Relaxed structures: P42/mbc SeO2(100) on P-3m1 MgAl2C2(10-11)

2 cells of SeO2(100) on 4 of MgAl2C2(10-11), with [010] along [01-1-1]; the film is strained by +4.9% and −0.6% in the plane and −0.7% along its normal. The learned potential PET-MAD placed the film on the substrate, for up to three pairs of terminations. DFT then relaxed up to 6 Å on each side of the interface, with the rest of the substrate held and the rest of the film rigid, and the same atoms of each slab alone.

The interface (56 Al, 56 C, 28 Mg, 80 O and 40 Se atoms), relaxed in r2SCAN+rVV10:
260
Lattice="-5.0493 6.4559 0 -8.4155 -6.4559 0 0 0 53.76" pbc="T T F"
Al -8.418 -4.186 6.837
Al -10.101 2.27 6.837
Al -6.735 2.27 6.837
Al -3.369 2.27 6.837
C -10.1 -3.281 7.278
C -6.734 -3.281 7.278
C -8.417 3.175 7.278
C -5.051 3.175 7.278
Mg -11.779 -1.329 7.413
Mg -8.413 -1.329 7.413
Mg -5.047 -1.329 7.413
Mg -6.73 5.126 7.413
C -8.417 -6.055 7.651
C -10.1 0.401 7.651
C -6.734 0.401 7.651
C -3.368 0.401 7.651
Al -11.784 1.175 8.361
Al -8.418 1.175 8.361
Al -5.052 1.175 8.361
Al -1.686 1.175 8.361
Al -10.099 -2.803 9.237
Al -6.733 -2.803 9.237
Al -8.416 3.653 9.237
Al -5.049 3.653 9.237
C -11.781 -1.952 9.917
C -8.415 -1.952 9.917
C -5.049 -1.952 9.917
C -6.732 4.504 9.917
Mg -10.1 -0.126 10.123
Mg -6.734 -0.126 10.123
Mg -3.367 -0.126 10.123
Mg -5.051 6.33 10.123
C -6.732 -4.766 10.294
C -8.415 1.69 10.294
C -5.049 1.69 10.294
C -1.683 1.69 10.294
Al -8.416 -3.898 10.917
Al -10.099 2.558 10.917
Al -6.733 2.558 10.917
Al -3.367 2.558 10.917
Al -11.782 -1.488 11.874
Al -8.415 -1.488 11.874
Al -5.049 -1.488 11.874
Al -6.732 4.968 11.874
C -10.099 -0.635 12.531
C -6.732 -0.635 12.531
C -3.366 -0.635 12.531
C -5.049 5.821 12.531
Mg -11.782 1.19 12.697
Mg -8.415 1.19 12.697
Mg -5.049 1.19 12.697
Mg -1.683 1.19 12.697
C -8.415 -3.441 12.862
C -5.049 -3.441 12.862
C -6.732 3.015 12.862
C -3.366 3.015 12.862
Al -10.099 -2.587 13.52
Al -6.732 -2.587 13.52
Al -8.415 3.868 13.52
Al -5.049 3.868 13.52
Al -10.099 -0.171 14.475
Al -6.732 -0.171 14.475
Al -3.366 -0.171 14.475
Al -5.049 6.284 14.475
C -11.782 0.682 15.133
C -8.415 0.682 15.133
C -5.049 0.682 15.133
C -1.683 0.682 15.133
Mg -8.415 -3.949 15.298
Mg -10.099 2.507 15.298
Mg -6.732 2.507 15.298
Mg -3.366 2.507 15.298
C -10.099 -2.124 15.464
C -6.732 -2.124 15.464
C -3.366 -2.124 15.464
C -5.049 4.332 15.464
Al -11.782 -1.271 16.121
Al -8.416 -1.271 16.121
Al -5.049 -1.271 16.121
Al -1.683 -1.271 16.121
Al -11.782 1.145 17.076
Al -8.415 1.145 17.076
Al -5.049 1.145 17.076
Al -1.683 1.145 17.076
C -8.416 -4.458 17.734
C -10.099 1.998 17.734
C -6.732 1.998 17.734
C -3.366 1.998 17.734
Mg -10.099 -2.633 17.899
Mg -6.732 -2.633 17.899
Mg -8.415 3.823 17.899
Mg -5.049 3.823 17.899
C -11.782 -0.808 18.065
C -8.415 -0.808 18.065
C -5.049 -0.808 18.065
C -1.683 -0.808 18.065
Al -8.413 -6.406 18.737
Al -10.098 0.045 18.739
Al -6.736 0.049 18.73
Al -3.372 0.045 18.73
Al -8.4 -3.999 19.707
Al -10.096 2.453 19.706
Al -6.759 2.463 19.675
Al -3.378 2.47 19.671
C -10.099 -3.145 20.278
C -5.074 3.326 20.275
C -8.422 3.367 20.293
C -6.723 -3.174 20.42
Mg -11.797 -1.3 20.525
Mg -5.063 -1.317 20.529
Mg -6.747 5.149 20.488
Mg -8.419 -1.297 20.557
C -8.412 -5.917 20.696
C -10.094 0.539 20.676
C -6.749 0.525 20.668
C -3.378 0.53 20.67
Al -6.705 -5.127 21.448
Al -8.423 1.35 21.415
Al -5.072 1.371 21.353
Al -1.699 1.368 21.369
Al -10.143 -2.65 22.2
Al -8.386 3.839 22.246
Al -5.083 3.817 22.217
Al -6.765 -2.595 22.346
C -11.813 -1.784 22.796
C -8.464 -1.854 22.91
C -6.729 4.693 22.939
C -5.042 -1.78 22.962
Mg -3.347 -0.035 23.206
Mg -5.093 6.322 23.176
Mg -6.625 -0.025 23.323
C -5.089 1.937 23.257
C -1.763 1.924 23.298
C -8.406 2.006 23.263
C -6.852 -4.54 23.471
Mg -9.921 -0.324 23.455
Al -4.968 -3.575 23.916
Al -3.439 2.875 23.895
Al -8.599 -3.556 24.047
Al -6.739 2.826 23.992
O -7.198 0.052 25.221
O -10.282 0.01 25.313
Se -11.303 1.398 25.387
O -3.738 3.57 25.558
O -6.803 2.828 25.837
O -8.88 -3.43 25.899
O -5.153 -0.004 26.749
O -6.859 -1.966 26.829
Se -6.937 -0.124 26.797
O -3.087 1.467 26.975
Se -3.322 3.243 27.12
Se -6.502 3.765 27.193
Se -8.332 -2.826 27.391
O -12.57 -0.631 27.701
O -4.909 3.038 27.866
O -7.513 -4.106 28.1
O -3.109 -0.849 28.188
Se -4.075 0.441 28.157
Se -8.573 -6.059 28.389
O -7.322 2.914 28.358
O -9.608 1.192 28.456
Se -9.525 2.797 28.551
O -6.194 -0.811 29.242
O -2.064 2.364 29.266
O -8.415 -6.166 30.021
O -4.518 -3.219 30.142
Se -6.415 -0.634 30.841
O -8.213 -0.459 30.85
O -10.341 -2.041 30.86
O -6.127 1.188 30.873
Se -2.196 2.611 30.867
O -4.003 2.785 30.879
O -7.729 -3.2 31.129
O -3.509 0.031 31.103
Se -6.763 -4.474 31.416
Se -2.555 -1.246 31.416
Se -9.289 -1.248 32.109
Se -5.082 1.98 32.109
O -10.222 0.062 32.394
O -6.014 3.29 32.394
O -7.804 -5.278 32.674
O -5.69 -3.677 32.664
O -3.597 -2.05 32.674
O -1.482 -0.449 32.664
Se -8.932 2.594 32.684
Se -4.724 5.822 32.684
O -6.956 0.162 33.321
O -2.748 3.39 33.321
O -8.757 2.365 34.292
O -4.549 5.593 34.292
O -9.187 -3.49 34.941
O -7.076 -1.875 34.932
O -4.979 -0.262 34.941
Se -6.777 -0.063 34.929
O -2.868 1.353 34.932
Se -2.57 3.165 34.929
O -9.708 -0.765 35.213
O -5.5 2.463 35.213
Se -10.636 0.545 35.505
Se -6.428 3.773 35.505
Se -8.113 -2.679 36.189
Se -3.905 0.549 36.189
O -7.184 -3.991 36.474
O -2.977 -0.763 36.474
O -11.713 -0.252 36.759
O -9.591 1.346 36.757
O -7.505 2.976 36.759
Se -9.307 3.162 36.767
O -5.383 4.574 36.757
Se -5.099 6.39 36.767
O -6.237 -0.854 37.405
O -2.029 2.374 37.405
O -4.435 -3.074 38.377
O -0.227 0.154 38.377
O -10.325 -2.042 39.026
Se -6.414 -0.629 39.014
O -8.217 -0.442 39.04
O -6.117 1.186 39.026
Se -2.207 2.599 39.014
O -4.009 2.786 39.04
O -7.702 -3.17 39.315
O -3.494 0.058 39.315
Se -6.763 -4.474 39.599
Se -2.555 -1.246 39.599
Se -9.289 -1.248 40.291
Se -5.082 1.98 40.291
O -10.222 0.062 40.576
O -6.014 3.29 40.576
O -5.704 -3.665 40.849
O -1.496 -0.437 40.849
O -7.815 -5.255 40.852
O -3.607 -2.027 40.852
Se -8.942 2.612 40.908
Se -4.734 5.84 40.908
O -6.927 0.101 41.612
O -2.719 3.329 41.612
O -8.785 2.419 42.509
O -4.577 5.647 42.509
Se -6.85 -0.038 43.22
Se -2.642 3.189 43.22
O -9.262 -3.56 43.433
O -7.111 -1.85 43.352
O -9.756 -0.802 43.428
O -5.054 -0.332 43.433
O -2.903 1.378 43.352
O -5.549 2.426 43.428
Se -10.698 0.468 43.879
Se -6.49 3.696 43.879
Se -8.178 -2.659 44.579
Se -3.971 0.569 44.579
O -7.203 -3.9 44.932
O -2.995 -0.672 44.932
O -11.688 -0.399 45.095
O -9.557 1.192 45.053
O -7.48 2.829 45.095
O -5.349 4.42 45.053
Se -9.329 3.043 45.235
Se -5.121 6.271 45.235
O -4.443 -3.232 46.804
O -0.235 -0.004 46.804

The strained slab of P42/mbc SeO2(100) alone (80 O and 40 Se atoms), relaxed in r2SCAN+rVV10:
120
Lattice="-5.0493 6.4559 0 -8.4155 -6.4559 0 0 0 35.84" pbc="T T F"
O -6.975 -0.055 7.016
O -2.766 3.175 7.017
Se -6.804 -0.248 8.581
Se -2.595 2.981 8.582
O -9.159 -3.683 8.701
O -7.037 -2.1 8.741
O -4.953 -0.456 8.702
O -2.829 1.129 8.742
O -9.724 -0.73 8.84
O -5.519 2.499 8.843
Se -10.697 0.508 9.204
Se -6.493 3.737 9.205
Se -8.166 -2.829 9.92
Se -3.96 0.4 9.92
O -11.78 -0.395 10.35
O -7.219 -4.103 10.352
O -3.013 -0.874 10.352
O -9.627 1.316 10.425
O -7.575 2.832 10.351
O -5.42 4.541 10.425
Se -9.367 3.129 10.554
Se -5.158 6.354 10.553
O -6.232 -0.893 11.282
O -2.025 2.333 11.282
O -4.406 -3.182 12.16
O -0.197 0.043 12.159
O -10.328 -2.097 12.928
Se -6.407 -0.685 12.88
O -8.215 -0.511 12.923
O -6.12 1.132 12.927
Se -2.199 2.542 12.88
O -4.007 2.717 12.923
O -7.713 -3.264 13.196
O -3.506 -0.036 13.196
Se -6.752 -4.538 13.486
Se -2.544 -1.31 13.486
Se -9.279 -1.311 14.179
Se -5.071 1.917 14.179
O -10.211 -0.002 14.463
O -6.003 3.226 14.463
O -7.794 -5.341 14.744
O -5.679 -3.741 14.734
O -3.586 -2.113 14.744
O -1.471 -0.513 14.734
Se -8.921 2.531 14.754
Se -4.714 5.759 14.754
O -6.945 0.098 15.391
O -2.737 3.326 15.391
O -8.746 2.302 16.362
O -4.539 5.53 16.362
O -9.176 -3.553 17.011
O -7.065 -1.939 17.002
O -4.968 -0.325 17.011
Se -6.767 -0.127 16.999
O -2.857 1.289 17.002
Se -2.559 3.101 16.999
O -9.697 -0.829 17.283
O -5.489 2.399 17.283
Se -10.626 0.481 17.575
Se -6.418 3.709 17.575
Se -8.102 -2.742 18.259
Se -3.894 0.486 18.259
O -7.173 -4.055 18.544
O -2.966 -0.827 18.544
O -11.703 -0.316 18.829
O -9.58 1.283 18.827
O -7.495 2.912 18.829
Se -9.296 3.098 18.837
O -5.372 4.511 18.827
Se -5.088 6.326 18.837
O -6.226 -0.917 19.474
O -2.018 2.311 19.474
O -4.424 -3.138 20.446
O -0.217 0.09 20.446
O -10.314 -2.106 21.095
Se -6.404 -0.693 21.083
O -8.206 -0.506 21.11
O -6.106 1.122 21.095
Se -2.196 2.535 21.083
O -3.999 2.722 21.11
O -7.692 -3.233 21.385
O -3.484 -0.005 21.385
Se -6.752 -4.538 21.669
Se -2.544 -1.31 21.669
Se -9.279 -1.311 22.361
Se -5.071 1.917 22.361
O -10.211 -0.002 22.646
O -6.003 3.226 22.646
O -7.804 -5.319 22.922
O -5.693 -3.729 22.919
O -3.596 -2.091 22.922
O -1.486 -0.501 22.919
Se -8.931 2.549 22.978
Se -4.723 5.777 22.978
O -6.916 0.038 23.682
O -2.709 3.266 23.682
O -8.774 2.356 24.579
O -4.566 5.584 24.579
Se -6.839 -0.102 25.29
Se -2.631 3.126 25.29
O -7.1 -1.914 25.422
O -2.892 1.314 25.422
O -9.251 -3.623 25.503
O -9.746 -0.866 25.497
O -5.043 -0.395 25.503
O -5.538 2.362 25.497
Se -10.688 0.405 25.949
Se -6.48 3.633 25.949
Se -8.168 -2.722 26.649
Se -3.96 0.506 26.649
O -7.192 -3.964 27.002
O -2.985 -0.736 27.002
O -9.546 1.129 27.123
O -5.338 4.357 27.123
O -11.677 -0.462 27.165
O -7.47 2.766 27.165
Se -9.318 2.979 27.305
Se -5.11 6.207 27.305
O -4.433 -3.295 28.874
O -0.225 -0.067 28.874
